Relaxed structures from a DFT study of these cases:
- tricarbonyl(1,3-cyclohexadiene)ruthenium adsorbed on a full inhibitor layer of trimethoxy(propyl)silane (bound by Si(nPr)(OMe)3 → SiC6H15O3* + ½ H2; 1.9 per nm²) on bare Ru(0001)
- the reaction Ru(chd)(CO)3 → Ru(chd)(CO)2* + CO* (Ru(chd)(CO)3 = tricarbonyl(1,3-cyclohexadiene)ruthenium) at a full inhibitor layer of trimethoxy(propyl)silane (bound by Si(nPr)(OMe)3 → SiC6H15O3* + ½ H2; 1.9 per nm²) on bare Ru(0001)
- the reaction Ru(chd)(CO)3 → Ru(chd)(CO)3* (between the inhibitors; Ru(chd)(CO)3 = tricarbonyl(1,3-cyclohexadiene)ruthenium) at a full inhibitor layer of trimethoxy(propyl)silane (bound by Si(nPr)(OMe)3 → SiC6H15O3* + ½ H2; 1.9 per nm²) on bare Ru(0001)
- the reaction Ru(chd)(CO)3 → C9H7O3Ru* + H* (by C-H scission; Ru(chd)(CO)3 = tricarbonyl(1,3-cyclohexadiene)ruthenium) at a full inhibitor layer of trimethoxy(propyl)silane (bound by Si(nPr)(OMe)3 → SiC6H15O3* + ½ H2; 1.9 per nm²) on bare Ru(0001)
- the reaction [C6H15O3Si]* + Ru(chd)(CO)3 → [C6H15O3Si]Ru(chd)(CO)2* + CO (Ru(chd)(CO)3 = tricarbonyl(1,3-cyclohexadiene)ruthenium) at a full inhibitor layer of trimethoxy(propyl)silane (bound by Si(nPr)(OMe)3 → SiC6H15O3* + ½ H2; 1.9 per nm²) on bare Ru(0001)
- tricarbonyl(1,3-cyclohexadiene)ruthenium adsorbed on a full inhibitor layer of trimethoxy(propyl)silane (bound by Si(nPr)(OMe)3 → SiC6H15O3* + ½ H2; 1.9 per nm²), less one molecule per cell, on bare Ru(0001)
- the reaction Ru(chd)(CO)3 → Ru(chd)(CO)2* + CO* (Ru(chd)(CO)3 = tricarbonyl(1,3-cyclohexadiene)ruthenium) at a full inhibitor layer of trimethoxy(propyl)silane (bound by Si(nPr)(OMe)3 → SiC6H15O3* + ½ H2; 1.9 per nm²), less one molecule per cell, on bare Ru(0001)

They can include metastable forms and reference structures, such as a clean host or a free molecule. Learned potentials proposed many of the starting structures, and made any amorphous part.

A slab (C27H53O12Ru101Si3), relaxed in r2SCAN+rVV10 with the first 50 atoms held:
196
Lattice="13.485 0 0 -6.7425 11.6784 0 0 0 30" pbc="T T F"
Ru 0 1.557 6
Ru 2.697 1.557 6
Ru 5.394 1.557 6
Ru 8.091 1.557 6
Ru 10.788 1.557 6
Ru -1.349 3.893 6
Ru 1.348 3.893 6
Ru 4.045 3.893 6
Ru 6.742 3.893 6
Ru 9.439 3.893 6
Ru -2.697 6.229 6
Ru 0 6.229 6
Ru 2.697 6.229 6
Ru 5.394 6.229 6
Ru 8.091 6.229 6
Ru -4.046 8.564 6
Ru -1.349 8.564 6
Ru 1.348 8.564 6
Ru 4.045 8.564 6
Ru 6.742 8.564 6
Ru -5.394 10.9 6
Ru -2.697 10.9 6
Ru 0 10.9 6
Ru 2.697 10.9 6
Ru 5.394 10.9 6
Ru 1.348 0.779 8.126
Ru 4.045 0.779 8.126
Ru 6.742 0.779 8.126
Ru 9.439 0.779 8.126
Ru 12.136 0.779 8.126
Ru 0 3.114 8.126
Ru 2.697 3.114 8.126
Ru 5.394 3.114 8.126
Ru 8.091 3.114 8.126
Ru 10.788 3.114 8.126
Ru -1.349 5.45 8.126
Ru 1.348 5.45 8.126
Ru 4.045 5.45 8.126
Ru 6.742 5.45 8.126
Ru 9.439 5.45 8.126
Ru -2.697 7.786 8.126
Ru 0 7.786 8.126
Ru 2.697 7.786 8.126
Ru 5.394 7.786 8.126
Ru 8.091 7.786 8.126
Ru -4.046 10.121 8.126
Ru -1.349 10.121 8.126
Ru 1.348 10.121 8.126
Ru 4.045 10.121 8.126
Ru 6.742 10.121 8.126
Ru -0.001 1.553 10.25
Ru 2.691 1.558 10.246
Ru 5.4 1.554 10.249
Ru 4.043 3.893 10.249
Ru -2.695 6.225 10.242
Ru 5.39 6.228 10.241
Ru -1.348 8.571 10.246
Ru 5.392 10.906 10.25
Ru 8.09 1.555 10.256
Ru 10.789 1.558 10.254
Ru -1.347 3.893 10.25
Ru 1.346 3.897 10.263
Ru 6.74 3.891 10.259
Ru 9.44 3.897 10.252
Ru -0.002 6.224 10.253
Ru 2.696 6.228 10.256
Ru 8.09 6.241 10.257
Ru -4.055 8.568 10.269
Ru 1.346 8.559 10.255
Ru 4.043 8.564 10.25
Ru 6.75 8.563 10.257
Ru -5.391 10.895 10.269
Ru -2.695 10.9 10.251
Ru 0.003 10.907 10.254
Ru 2.692 10.9 10.263
Ru 1.355 0.792 12.281
Ru 4.016 0.8 12.278
Ru 9.47 0.798 12.346
Ru 12.136 0.779 12.27
Ru -0.003 3.085 12.337
Ru 2.723 3.093 12.281
Ru 5.361 3.126 12.307
Ru 8.107 3.143 12.288
Ru 10.768 3.119 12.279
Ru 4.057 5.446 12.289
Ru 6.733 5.421 12.3
Ru 9.425 5.422 12.285
Ru 1.377 5.467 12.343
Ru -2.686 7.793 12.285
Ru -0.006 7.801 12.275
Ru 2.728 7.785 12.283
Ru 5.348 7.781 12.283
Ru -1.347 10.107 12.273
Ru 1.347 10.083 12.341
Ru 4.054 10.111 12.275
Ru 6.704 10.137 12.341
Ru 6.722 0.803 12.352
Ru -1.38 5.467 12.355
Ru 8.076 7.753 12.371
Ru -4.018 10.138 12.351
C 6.498 0.758 14.514
C -1.532 5.628 14.524
H 6.72 5.766 14.488
H -2.468 7.593 14.463
O 9.457 0.738 14.623
H 5.339 2.613 14.558
O -0.067 3.141 14.615
O 1.317 5.507 14.641
H 5.811 7.266 14.613
C 7.968 7.544 14.555
H -0.725 7.637 14.65
O 1.342 10.118 14.603
O 6.692 10.144 14.619
H -1 11.646 14.632
O -4.11 10.071 14.666
H 3.354 0.32 14.804
H 7.779 3.263 14.845
H -2.449 5.089 14.806
H 4.738 10.732 14.754
H 0.393 1.169 14.936
H 8.871 7.002 14.871
H 2.911 8.804 14.899
H 11.347 1.401 15.043
H 3.125 6.382 15.026
C 6.725 6.766 14.986
C -1.619 7.081 14.98
Si 8.041 0.025 15.115
H 1.773 2.28 15.079
H 3.126 4.614 15.142
Si -0.073 4.737 15.118
Si 8.002 9.259 15.145
C 6.028 2.035 15.214
H 10.079 2.634 15.172
C 0.71 2.149 15.306
H 1.29 8.172 15.25
C 1.938 9.045 15.341
C 10.324 1.587 15.38
C 2.554 5.517 15.371
C 5.483 10.241 15.388
C -3.534 11.125 15.451
C 7.133 2.965 15.685
H 5.12 9.248 15.662
H -2.565 10.79 15.832
H 5.397 1.769 16.074
H 6.717 3.881 16.106
H 5.67 10.829 16.287
H -4.191 11.389 16.284
H 10.219 1.366 16.444
H 0.54 2.225 16.381
H 7.76 2.494 16.449
H 2.347 5.581 16.44
H 2.057 9.331 16.389
C 6.553 6.508 16.484
C -1.812 7.316 16.478
H 5.673 5.885 16.67
H -1.941 8.382 16.688
O 0.119 4.646 16.765
H -2.697 6.788 16.844
O 7.867 9.525 16.772
O 1.5 11.648 16.757
H 7.425 5.988 16.891
H -1.882 4.081 17.029
H -0.947 6.96 17.041
H 6.43 7.445 17.033
O 3.536 3.071 17.163
H -0.137 10.437 17.245
C -0.934 4.151 17.574
C 0.405 11.323 17.598
H 6.439 0.477 17.66
H 8.717 7.865 17.695
H -3.759 9.323 17.681
C -4.786 8.957 17.762
C 3.116 2.437 18.017
H -0.68 3.158 17.958
O 13.332 0.258 18.397
H -1.084 4.824 18.423
H 0.788 11.114 18.598
C 0.855 0.677 18.745
H -5.178 9.241 18.742
O -2.313 10.877 19.294
C 3.669 0.056 19.353
Ru 2.406 1.482 19.517
H 1.124 4.071 19.603
C 1.289 3.246 20.29
H -0.761 2.647 20.384
H 3.355 3.922 20.737
C 2.585 3.177 20.897
C 0.075 2.79 21.071
H -0.326 0.706 21.55
C 1.788 1.024 21.603
C 2.856 1.98 21.602
C 0.369 1.495 21.844
H -0.228 3.59 21.757
H 2.025 0.041 21.998
H 3.839 1.775 22.007
H 0.222 1.648 22.92

A slab (C27H53O12Ru101Si3), relaxed in r2SCAN+rVV10 with the first 50 atoms held:
196
Lattice="13.485 0 0 -6.7425 11.6784 0 0 0 30" pbc="T T F"
Ru 0 1.557 6
Ru 2.697 1.557 6
Ru 5.394 1.557 6
Ru 8.091 1.557 6
Ru 10.788 1.557 6
Ru -1.349 3.893 6
Ru 1.348 3.893 6
Ru 4.045 3.893 6
Ru 6.742 3.893 6
Ru 9.439 3.893 6
Ru -2.697 6.229 6
Ru 0 6.229 6
Ru 2.697 6.229 6
Ru 5.394 6.229 6
Ru 8.091 6.229 6
Ru -4.046 8.564 6
Ru -1.349 8.564 6
Ru 1.348 8.564 6
Ru 4.045 8.564 6
Ru 6.742 8.564 6
Ru -5.394 10.9 6
Ru -2.697 10.9 6
Ru 0 10.9 6
Ru 2.697 10.9 6
Ru 5.394 10.9 6
Ru 1.348 0.779 8.126
Ru 4.045 0.779 8.126
Ru 6.742 0.779 8.126
Ru 9.439 0.779 8.126
Ru 12.136 0.779 8.126
Ru 0 3.114 8.126
Ru 2.697 3.114 8.126
Ru 5.394 3.114 8.126
Ru 8.091 3.114 8.126
Ru 10.788 3.114 8.126
Ru -1.349 5.45 8.126
Ru 1.348 5.45 8.126
Ru 4.045 5.45 8.126
Ru 6.742 5.45 8.126
Ru 9.439 5.45 8.126
Ru -2.697 7.786 8.126
Ru 0 7.786 8.126
Ru 2.697 7.786 8.126
Ru 5.394 7.786 8.126
Ru 8.091 7.786 8.126
Ru -4.046 10.121 8.126
Ru -1.349 10.121 8.126
Ru 1.348 10.121 8.126
Ru 4.045 10.121 8.126
Ru 6.742 10.121 8.126
Ru 0 1.552 10.249
Ru 2.691 1.558 10.247
Ru -1.347 3.893 10.248
Ru 4.043 3.893 10.25
Ru -2.695 6.225 10.241
Ru 5.389 6.227 10.242
Ru -1.348 8.571 10.245
Ru 5.392 10.905 10.249
Ru 5.4 1.554 10.25
Ru 8.089 1.554 10.258
Ru 10.789 1.558 10.252
Ru 1.346 3.898 10.263
Ru 6.739 3.891 10.259
Ru 9.44 3.897 10.252
Ru -0.001 6.225 10.252
Ru 2.695 6.227 10.258
Ru 8.089 6.241 10.257
Ru -4.056 8.568 10.27
Ru 1.346 8.559 10.255
Ru 4.043 8.564 10.251
Ru 6.75 8.563 10.257
Ru -5.391 10.895 10.269
Ru -2.695 10.9 10.251
Ru 0.003 10.907 10.255
Ru 2.692 10.9 10.262
Ru 1.357 0.793 12.281
Ru 4.017 0.802 12.28
Ru 9.473 0.797 12.344
Ru 12.136 0.778 12.268
Ru -0.006 3.086 12.334
Ru 2.724 3.094 12.284
Ru 5.36 3.128 12.307
Ru 8.106 3.143 12.288
Ru 10.768 3.119 12.277
Ru 4.056 5.446 12.292
Ru 6.731 5.421 12.299
Ru 9.424 5.424 12.284
Ru -1.383 5.468 12.349
Ru 1.375 5.465 12.346
Ru -2.686 7.794 12.285
Ru -0.006 7.801 12.275
Ru 2.727 7.783 12.285
Ru 5.349 7.781 12.283
Ru -1.347 10.108 12.273
Ru 1.348 10.083 12.339
Ru 4.055 10.112 12.273
Ru 6.703 10.138 12.341
Ru 6.724 0.803 12.359
Ru 8.076 7.756 12.371
Ru -4.017 10.14 12.351
H -2.484 7.603 14.447
C 6.531 0.763 14.53
C -1.561 5.631 14.51
H 6.713 5.788 14.494
O 9.477 0.733 14.614
H 5.39 2.623 14.6
O -0.103 3.135 14.603
H 5.816 7.294 14.603
C 7.973 7.557 14.557
O 1.369 10.104 14.593
O 6.695 10.148 14.623
O 1.286 5.494 14.66
H -0.743 7.636 14.664
O -4.108 10.079 14.653
H -0.986 11.672 14.657
H 3.398 0.306 14.829
H 7.87 3.219 14.755
H -2.482 5.097 14.787
H 2.903 8.734 14.814
H 4.736 10.72 14.763
H 0.311 1.153 14.923
H 8.871 7.008 14.874
H 3.15 6.249 15.04
C 6.724 6.79 14.986
C -1.645 7.082 14.975
Si 8.07 0.008 15.117
H 11.374 1.355 15.064
H 1.711 2.231 15.071
H 10.138 2.625 15.119
Si -0.115 4.728 15.116
C 6.103 2.053 15.236
H 3.021 4.492 15.215
Si 8.009 9.271 15.152
C 0.645 2.125 15.299
H 1.289 8.18 15.313
C 1.976 9.028 15.322
C 10.349 1.579 15.368
C 2.511 5.441 15.406
C 5.491 10.246 15.398
C -3.482 11.091 15.451
C 7.248 2.972 15.631
H 5.138 9.255 15.693
H -2.507 10.725 15.783
H 6.888 3.923 16.028
H 5.522 1.803 16.139
H 2.191 9.343 16.345
H 5.678 10.85 16.287
H -4.103 11.331 16.318
H 10.207 1.398 16.435
H 0.474 2.204 16.375
H 7.889 2.513 16.39
H 2.298 5.555 16.471
C 6.537 6.55 16.485
C -1.867 7.301 16.47
H 5.633 5.962 16.665
H -2.032 8.359 16.691
O 0.05 4.621 16.762
H -2.739 6.741 16.819
O 7.88 9.549 16.773
O 1.547 11.616 16.752
H 4.901 3.837 16.931
H 7.387 6.004 16.906
H 3.073 2.095 17.011
H -1.926 3.948 16.964
H -1 6.965 17.045
H 6.437 7.492 17.029
H 6.321 0.108 17.403
H 0.239 10.138 17.436
C -1.017 4.117 17.553
H 8.848 7.892 17.586
C 0.481 11.197 17.59
C 3.182 2.824 17.806
C 4.206 3.799 17.76
C -4.817 8.951 17.787
H -3.853 9.458 17.883
H -0.722 3.171 18.017
H -1.254 4.833 18.343
H 0.782 11.338 18.628
H 8.134 9.041 18.734
C 4.334 4.605 18.937
C 2.428 2.795 19.023
H 5.21 5.244 18.986
H 1.751 1.955 19.15
H 1.097 4.46 19.111
H 2.753 6.04 19.054
O 7.641 2.546 19.189
C 6.5 2.486 19.282
C 4.492 0.546 19.388
Ru 4.592 2.452 19.445
O -2.333 11.079 19.35
C 3.091 5.152 19.605
C 1.977 4.097 19.651
H 3.343 5.495 20.61
H 1.663 3.91 20.68
C 4.442 2.708 21.33
O 4.296 2.919 22.446

A slab (C18H45O9Ru100Si3), relaxed in r2SCAN+rVV10 with the first 50 atoms held:
175
Lattice="13.485 0 0 -6.7425 11.6784 0 0 0 27.5" pbc="T T F"
Ru 0 1.557 6
Ru 2.697 1.557 6
Ru 5.394 1.557 6
Ru 8.091 1.557 6
Ru 10.788 1.557 6
Ru -1.349 3.893 6
Ru 1.348 3.893 6
Ru 4.045 3.893 6
Ru 6.742 3.893 6
Ru 9.439 3.893 6
Ru -2.697 6.229 6
Ru 0 6.229 6
Ru 2.697 6.229 6
Ru 5.394 6.229 6
Ru 8.091 6.229 6
Ru -4.046 8.564 6
Ru -1.349 8.564 6
Ru 1.348 8.564 6
Ru 4.045 8.564 6
Ru 6.742 8.564 6
Ru -5.394 10.9 6
Ru -2.697 10.9 6
Ru 0 10.9 6
Ru 2.697 10.9 6
Ru 5.394 10.9 6
Ru 1.348 0.779 8.126
Ru 4.045 0.779 8.126
Ru 6.742 0.779 8.126
Ru 9.439 0.779 8.126
Ru 12.136 0.779 8.126
Ru 0 3.114 8.126
Ru 2.697 3.114 8.126
Ru 5.394 3.114 8.126
Ru 8.091 3.114 8.126
Ru 10.788 3.114 8.126
Ru -1.349 5.45 8.126
Ru 1.348 5.45 8.126
Ru 4.045 5.45 8.126
Ru 6.742 5.45 8.126
Ru 9.439 5.45 8.126
Ru -2.697 7.786 8.126
Ru 0 7.786 8.126
Ru 2.697 7.786 8.126
Ru 5.394 7.786 8.126
Ru 8.091 7.786 8.126
Ru -4.046 10.121 8.126
Ru -1.349 10.121 8.126
Ru 1.348 10.121 8.126
Ru 4.045 10.121 8.126
Ru 6.742 10.121 8.126
Ru 0 1.552 10.249
Ru 2.69 1.557 10.245
Ru 5.399 1.555 10.249
Ru -1.347 3.893 10.25
Ru 4.044 3.894 10.249
Ru -2.694 6.224 10.242
Ru 5.39 6.227 10.242
Ru -1.348 8.571 10.245
Ru 4.043 8.564 10.25
Ru -2.695 10.9 10.249
Ru 5.391 10.905 10.25
Ru 8.089 1.554 10.256
Ru 10.789 1.558 10.253
Ru 1.346 3.898 10.263
Ru 6.739 3.892 10.258
Ru 9.441 3.897 10.252
Ru -0.001 6.224 10.254
Ru 2.696 6.227 10.258
Ru 8.09 6.241 10.257
Ru -4.056 8.567 10.269
Ru 1.346 8.559 10.256
Ru 6.75 8.563 10.257
Ru -5.391 10.895 10.268
Ru 0.003 10.907 10.254
Ru 2.691 10.901 10.263
Ru 1.355 0.792 12.281
Ru 4.016 0.8 12.277
Ru 9.47 0.799 12.346
Ru 12.135 0.778 12.269
Ru -0.004 3.085 12.338
Ru 2.724 3.093 12.281
Ru 5.36 3.127 12.306
Ru 8.106 3.143 12.287
Ru 10.768 3.119 12.279
Ru 4.058 5.448 12.29
Ru 6.734 5.422 12.3
Ru 9.425 5.422 12.285
Ru 1.379 5.464 12.346
Ru -2.685 7.793 12.285
Ru -0.005 7.802 12.276
Ru 2.728 7.785 12.285
Ru 5.348 7.781 12.283
Ru -4.018 10.137 12.348
Ru -1.347 10.107 12.272
Ru 1.346 10.085 12.341
Ru 4.054 10.111 12.274
Ru 6.702 10.137 12.341
Ru 6.721 0.803 12.356
Ru -1.379 5.467 12.353
Ru 8.075 7.754 12.372
C 6.494 0.772 14.525
H 5.368 2.645 14.532
C -1.528 5.629 14.518
H 6.733 5.768 14.503
H -2.461 7.594 14.451
O 9.451 0.749 14.624
O -0.079 3.134 14.615
O 1.329 5.477 14.649
C 7.979 7.546 14.557
H -0.718 7.638 14.645
O -4.106 10.072 14.646
O 1.348 10.124 14.604
O 6.699 10.142 14.62
H -1.01 11.667 14.642
H 5.825 7.264 14.654
H 3.363 0.316 14.792
H 7.817 3.239 14.839
H -2.446 5.093 14.804
H 2.911 8.791 14.838
H 4.757 10.76 14.778
H 0.413 1.164 14.886
H 8.888 7.008 14.863
H 3.196 6.237 14.993
C 6.745 6.764 15.007
C -1.613 7.082 14.972
Si 8.037 0.031 15.118
H 11.337 1.413 15.059
H 10.073 2.653 15.142
Si -0.077 4.73 15.122
Si 8.013 9.262 15.143
C 6.034 2.062 15.209
H 1.752 2.296 15.165
C 0.68 2.135 15.317
H 3.061 4.491 15.26
H 1.307 8.198 15.318
C 1.973 9.062 15.336
C 10.31 1.61 15.376
C 2.554 5.451 15.4
C 5.507 10.27 15.406
C -3.506 11.111 15.429
C 7.153 2.976 15.677
H 5.134 9.289 15.708
H -2.527 10.769 15.774
H 5.383 1.825 16.067
H 6.758 3.911 16.073
H 5.72 10.872 16.291
H -4.139 11.362 16.283
H 10.186 1.415 16.443
H 0.438 2.161 16.382
H 2.169 9.378 16.363
H 7.758 2.505 16.458
H 2.338 5.623 16.455
C 6.613 6.504 16.509
C -1.813 7.316 16.469
H 5.745 5.872 16.719
H -1.989 8.376 16.676
O 0.12 4.644 16.762
H -2.673 6.749 16.838
O 7.887 9.542 16.768
O 1.503 11.654 16.759
H 7.502 5.995 16.893
H -0.933 6.997 17.033
H -1.853 4.01 17.077
H 6.492 7.438 17.061
H 6.294 0.216 17.447
H 0.15 10.22 17.439
C -0.914 4.184 17.616
H -4.557 7.92 17.56
C 0.434 11.267 17.606
C -4.787 8.968 17.772
H -3.843 9.515 17.872
H -0.611 3.248 18.096
H -1.101 4.928 18.393
H 0.761 11.376 18.641
H 8.162 9.022 18.721

A slab (C27H53O12Ru101Si3), relaxed in r2SCAN+rVV10 with the first 50 atoms held:
196
Lattice="13.485 0 0 -6.7425 11.6784 0 0 0 30" pbc="T T F"
Ru 0 1.557 6
Ru 2.697 1.557 6
Ru 5.394 1.557 6
Ru 8.091 1.557 6
Ru 10.788 1.557 6
Ru -1.349 3.893 6
Ru 1.348 3.893 6
Ru 4.045 3.893 6
Ru 6.742 3.893 6
Ru 9.439 3.893 6
Ru -2.697 6.229 6
Ru 0 6.229 6
Ru 2.697 6.229 6
Ru 5.394 6.229 6
Ru 8.091 6.229 6
Ru -4.046 8.564 6
Ru -1.349 8.564 6
Ru 1.348 8.564 6
Ru 4.045 8.564 6
Ru 6.742 8.564 6
Ru -5.394 10.9 6
Ru -2.697 10.9 6
Ru 0 10.9 6
Ru 2.697 10.9 6
Ru 5.394 10.9 6
Ru 1.348 0.779 8.126
Ru 4.045 0.779 8.126
Ru 6.742 0.779 8.126
Ru 9.439 0.779 8.126
Ru 12.136 0.779 8.126
Ru 0 3.114 8.126
Ru 2.697 3.114 8.126
Ru 5.394 3.114 8.126
Ru 8.091 3.114 8.126
Ru 10.788 3.114 8.126
Ru -1.349 5.45 8.126
Ru 1.348 5.45 8.126
Ru 4.045 5.45 8.126
Ru 6.742 5.45 8.126
Ru 9.439 5.45 8.126
Ru -2.697 7.786 8.126
Ru 0 7.786 8.126
Ru 2.697 7.786 8.126
Ru 5.394 7.786 8.126
Ru 8.091 7.786 8.126
Ru -4.046 10.121 8.126
Ru -1.349 10.121 8.126
Ru 1.348 10.121 8.126
Ru 4.045 10.121 8.126
Ru 6.742 10.121 8.126
Ru 5.393 1.545 10.229
Ru 8.098 1.549 10.217
Ru 0.005 1.558 10.24
Ru 2.677 1.569 10.215
Ru 10.782 1.55 10.236
Ru -1.337 3.9 10.248
Ru 4.035 3.888 10.244
Ru 6.743 3.889 10.243
Ru 9.445 3.893 10.239
Ru -2.693 6.231 10.229
Ru -1.335 8.557 10.239
Ru 4.036 8.568 10.246
Ru -2.698 10.889 10.229
Ru 1.375 3.887 10.312
Ru 0.009 6.225 10.257
Ru 2.688 6.209 10.29
Ru 5.381 6.234 10.266
Ru 8.09 6.251 10.252
Ru -4.063 8.573 10.253
Ru 1.345 8.566 10.266
Ru 6.741 8.566 10.267
Ru -5.393 10.904 10.257
Ru 0.013 10.917 10.279
Ru 2.696 10.91 10.264
Ru 5.385 10.896 10.257
Ru 1.322 0.78 12.271
Ru 3.997 0.784 12.326
Ru 12.117 0.756 12.266
Ru -0.045 3.098 12.319
Ru 8.082 3.122 12.258
Ru 10.771 3.125 12.253
Ru -1.409 5.488 12.317
Ru 4.036 5.478 12.338
Ru 6.77 5.457 12.264
Ru 9.447 5.453 12.255
Ru -2.702 7.802 12.268
Ru 0.019 7.789 12.278
Ru 2.68 7.79 12.28
Ru 5.351 7.807 12.316
Ru -4.043 10.133 12.273
Ru -1.346 10.092 12.297
Ru 1.384 10.107 12.349
Ru 4.038 10.147 12.282
Ru 6.758 10.153 12.331
Ru 6.707 0.825 12.419
Ru 9.411 0.815 12.384
Ru 5.452 3.148 12.36
Ru 1.321 5.472 12.384
Ru 8.094 7.774 12.372
Ru 2.669 3.019 12.62
C 5.248 0.167 13.796
C 4.798 3.929 14.004
H -2.601 7.795 14.3
H 6.918 5.618 14.403
C -1.917 5.703 14.422
O -1.425 10.723 14.379
H 7.651 1.206 14.492
C 8.77 1.22 14.452
H 11.816 1.259 14.542
C 2.396 2.643 14.511
O -0.753 3.107 14.46
O 4.631 5.067 14.467
O 5.287 8.013 14.547
H 10.169 2.883 14.552
C 8.047 7.474 14.555
O 1.614 10.134 14.635
O 6.922 10.151 14.593
H 1.413 0.123 14.727
Ru 4.467 2.041 14.726
H 8.493 3.346 14.666
H -2.897 5.257 14.652
H 8.646 5.404 14.662
H 3.34 7.439 14.67
H -0.897 7.579 14.662
O 0.827 5.338 14.822
H 1.028 8.188 14.792
H -4.479 10.25 14.812
C -1.88 7.151 14.881
H -4.47 7.806 14.938
C 9.213 2.584 15.012
C 7.791 6.021 14.962
Si -0.64 4.633 15.135
Si 6.727 8.57 15.119
C -5.391 10.785 15.122
C -1.019 1.895 15.165
C 4.121 7.797 15.348
H -0.089 1.38 15.379
O 1.658 2.682 15.442
C 1.017 9.09 15.41
Si 2.348 11.404 15.436
H 2.773 5.284 15.477
H -0.008 9.362 15.662
O 3.893 10.948 15.749
H 3.819 8.733 15.81
C 1.793 5.562 15.854
H 11.937 2.119 16.089
H 1.782 6.618 16.128
H 4.325 7.028 16.093
H -2.99 11.294 16.124
H 6.141 0.281 16.185
H -5.45 10.822 16.214
H 6.627 2.763 16.343
H 1.595 8.902 16.318
C 3.972 0.637 16.418
C 5.353 0.989 16.39
C 7.487 5.737 16.435
C -2.217 7.41 16.351
C 5.63 2.376 16.5
C 9.375 2.74 16.527
H -2.295 8.484 16.547
H 4.6 4.254 16.594
H 7.393 4.665 16.607
H -3.164 6.935 16.622
C 4.476 3.18 16.685
O -0.861 4.468 16.747
H 1.563 4.969 16.737
H 6.553 6.207 16.747
O 6.458 8.684 16.738
H 5.631 11.449 16.707
H 9.721 3.75 16.766
H 10.112 2.038 16.918
O 1.584 11.572 16.883
H -1.446 6.987 16.999
C 4.61 11.153 16.955
H 8.449 2.545 17.068
H 8.287 6.109 17.081
H 2.032 1.147 17.174
H 0.364 2.904 17.395
H 8.441 8.64 17.399
C 3.079 1.245 17.468
H 4.665 10.22 17.521
H 10.895 0.247 17.581
H 2.543 3.342 17.591
C 3.433 2.722 17.675
C -0.341 3.645 17.774
C 7.42 8.784 17.768
H 2.37 10.044 18.078
C 1.599 10.821 18.077
H 7.355 9.77 18.24
H 0.625 10.343 18.224
H -1.17 3.132 18.27
H 3.196 0.68 18.403
H 0.167 4.27 18.515
H 7.219 8.022 18.525
H 3.834 2.888 18.683
H 1.788 11.492 18.919
